Relaxed structures from a DFT study of the reaction O-H* + Ta(NMe2)5 → O-Ta(NMe2)4* + HNMe2 (first ligand exchange) on α-cristobalite SiO2(101) with 4.9 single silanols per nm²

They can include metastable forms and reference structures, such as a clean host or a free molecule. Learned potentials proposed many of the starting structures, and made any amorphous part.

A slab (C8H39N4O64Si32Ta), relaxed in r2SCAN+rVV10 with the first 40 atoms held:
148
Lattice="12.8567 0 0 -2.0524 12.6918 0 0 0 27.5" pbc="T T F"
H 7.08 2.814 6
H 3.353 5.987 6
H -0.375 9.16 6
H 8.755 12.333 6
H 1.73 0.184 6.474
H 10.859 3.357 6.474
H 7.132 6.53 6.474
H 3.405 9.703 6.474
O 5.86 1.102 7.332
O 2.133 4.275 7.332
O 11.262 7.448 7.332
O 7.535 10.621 7.332
Si 6.589 2.542 7.355
Si 2.862 5.715 7.355
Si -0.866 8.888 7.355
Si 8.264 12.061 7.355
Si 2.254 0.294 7.843
O 9.266 0.518 7.774
Si 11.383 3.467 7.843
O 5.539 3.691 7.774
Si 7.656 6.64 7.843
O 1.812 6.864 7.774
Si 3.929 9.813 7.843
O 10.942 10.037 7.774
O 0 2.816 7.898
O 9.129 5.989 7.898
O 5.402 9.162 7.898
O 1.675 12.335 7.898
Si 5.232 0.017 8.345
O 2.383 1.84 8.29
Si 1.505 3.19 8.345
O 11.512 5.013 8.29
Si 10.634 6.363 8.345
O 7.785 8.186 8.29
Si 6.907 9.536 8.345
O 4.058 11.358 8.29
O 7.806 2.577 8.414
O 4.078 5.75 8.414
O 0.351 8.923 8.414
O 9.48 12.096 8.414
Si 9.109 1.722 8.85
Si 10.775 11.239 8.846
O 10.409 2.677 8.864
Si 5.375 4.891 8.862
O 6.681 5.844 8.864
Si 1.649 8.07 8.861
O 2.958 9.017 8.863
O -0.772 12.186 8.867
O 1.549 3.886 9.789
O 10.674 7.003 9.823
O 6.984 10.16 9.823
O 5.197 0.552 9.877
O 10.509 10.675 10.333
O 8.933 1.164 10.354
O 5.187 4.332 10.373
O 1.446 7.561 10.383
O 0.232 2.077 11.128
Si 0.906 3.55 11.218
O 9.212 5.319 11.209
O 5.509 8.489 11.218
Si 10.011 6.727 11.259
Si 6.303 9.902 11.252
Si 4.654 0.342 11.391
O 5.303 11.128 11.546
O -0.211 4.662 11.58
O 8.993 7.924 11.616
O 1.82 11.631 11.565
O 3.657 1.565 11.745
Si 11.055 10.837 11.843
Si 9.46 1.374 11.871
Si 5.659 4.525 11.915
Si 1.907 7.69 11.933
O -0.349 10.17 11.958
O 10.952 0.801 12.067
O 7.142 3.93 12.144
O 3.407 7.124 12.107
Si 12.509 1.116 12.304
O 9.533 2.934 12.283
O 2.082 3.631 12.312
O 5.766 6.091 12.309
O -1.642 12.386 12.28
O 5.901 0.396 12.425
Si 8.689 4.305 12.367
O 11.175 6.712 12.386
Si 4.949 7.482 12.365
O 7.442 9.9 12.4
O 1.935 9.194 12.52
Si 1.093 10.589 12.587
Si -0.389 5.795 12.723
Si 5.174 12.213 12.746
O 8.472 0.547 12.836
Si 3.346 2.746 12.808
O 0.918 6.738 12.799
Si 8.767 9.049 12.757
O 10.025 10.062 12.83
O 4.636 3.731 12.889
O -0.105 1.896 13.718
O 8.922 5.027 13.816
O 5.138 8.211 13.817
H 0.825 1.921 14.014
H 9.83 4.976 14.148
O -0.74 5.065 14.14
H 4.925 10.476 14.125
O 0.936 11.185 14.066
O 2.811 2.171 14.22
H -0.462 4.142 14.211
H 8.712 7.39 14.25
H 6.036 8.206 14.174
O 8.482 8.326 14.19
O 5.122 11.42 14.156
H -0.94 9.349 14.352
H 0.312 8.113 14.523
H 3.149 1.393 14.748
H 3.009 12.203 14.712
H 5.376 1.209 15.089
C -0.432 8.701 15.065
H 9.459 11.73 15.1
C 5.038 0.248 15.503
H -1.182 8.006 15.468
H 10.35 10.263 15.525
C 10.128 11.279 15.842
H 12.241 1.141 15.993
Ta 0.329 11.435 15.986
N -1.519 12.073 15.984
N 3.692 0.35 16.051
N 0.18 9.452 16.151
H 3.717 12.649 16.269
H 1.074 1.381 16.422
C 0.229 0.701 16.528
H 1.595 7.941 16.55
H 3.725 2.378 16.627
H 9.586 11.232 16.797
C 3.677 1.384 17.087
C 0.831 8.537 17.067
H 0.105 7.831 17.491
H -0.026 0.628 17.594
H 2.777 1.32 17.695
H 4.542 1.291 17.753
H 1.31 9.077 17.879
N 0.564 11.435 17.997
H 2.636 11.785 18.101
H -1.449 10.913 18.326
C 1.795 11.541 18.749
C -0.504 10.972 18.864
H -0.291 9.975 19.277
H 2.033 10.595 19.258
H 1.726 12.309 19.533
H -0.631 11.654 19.717
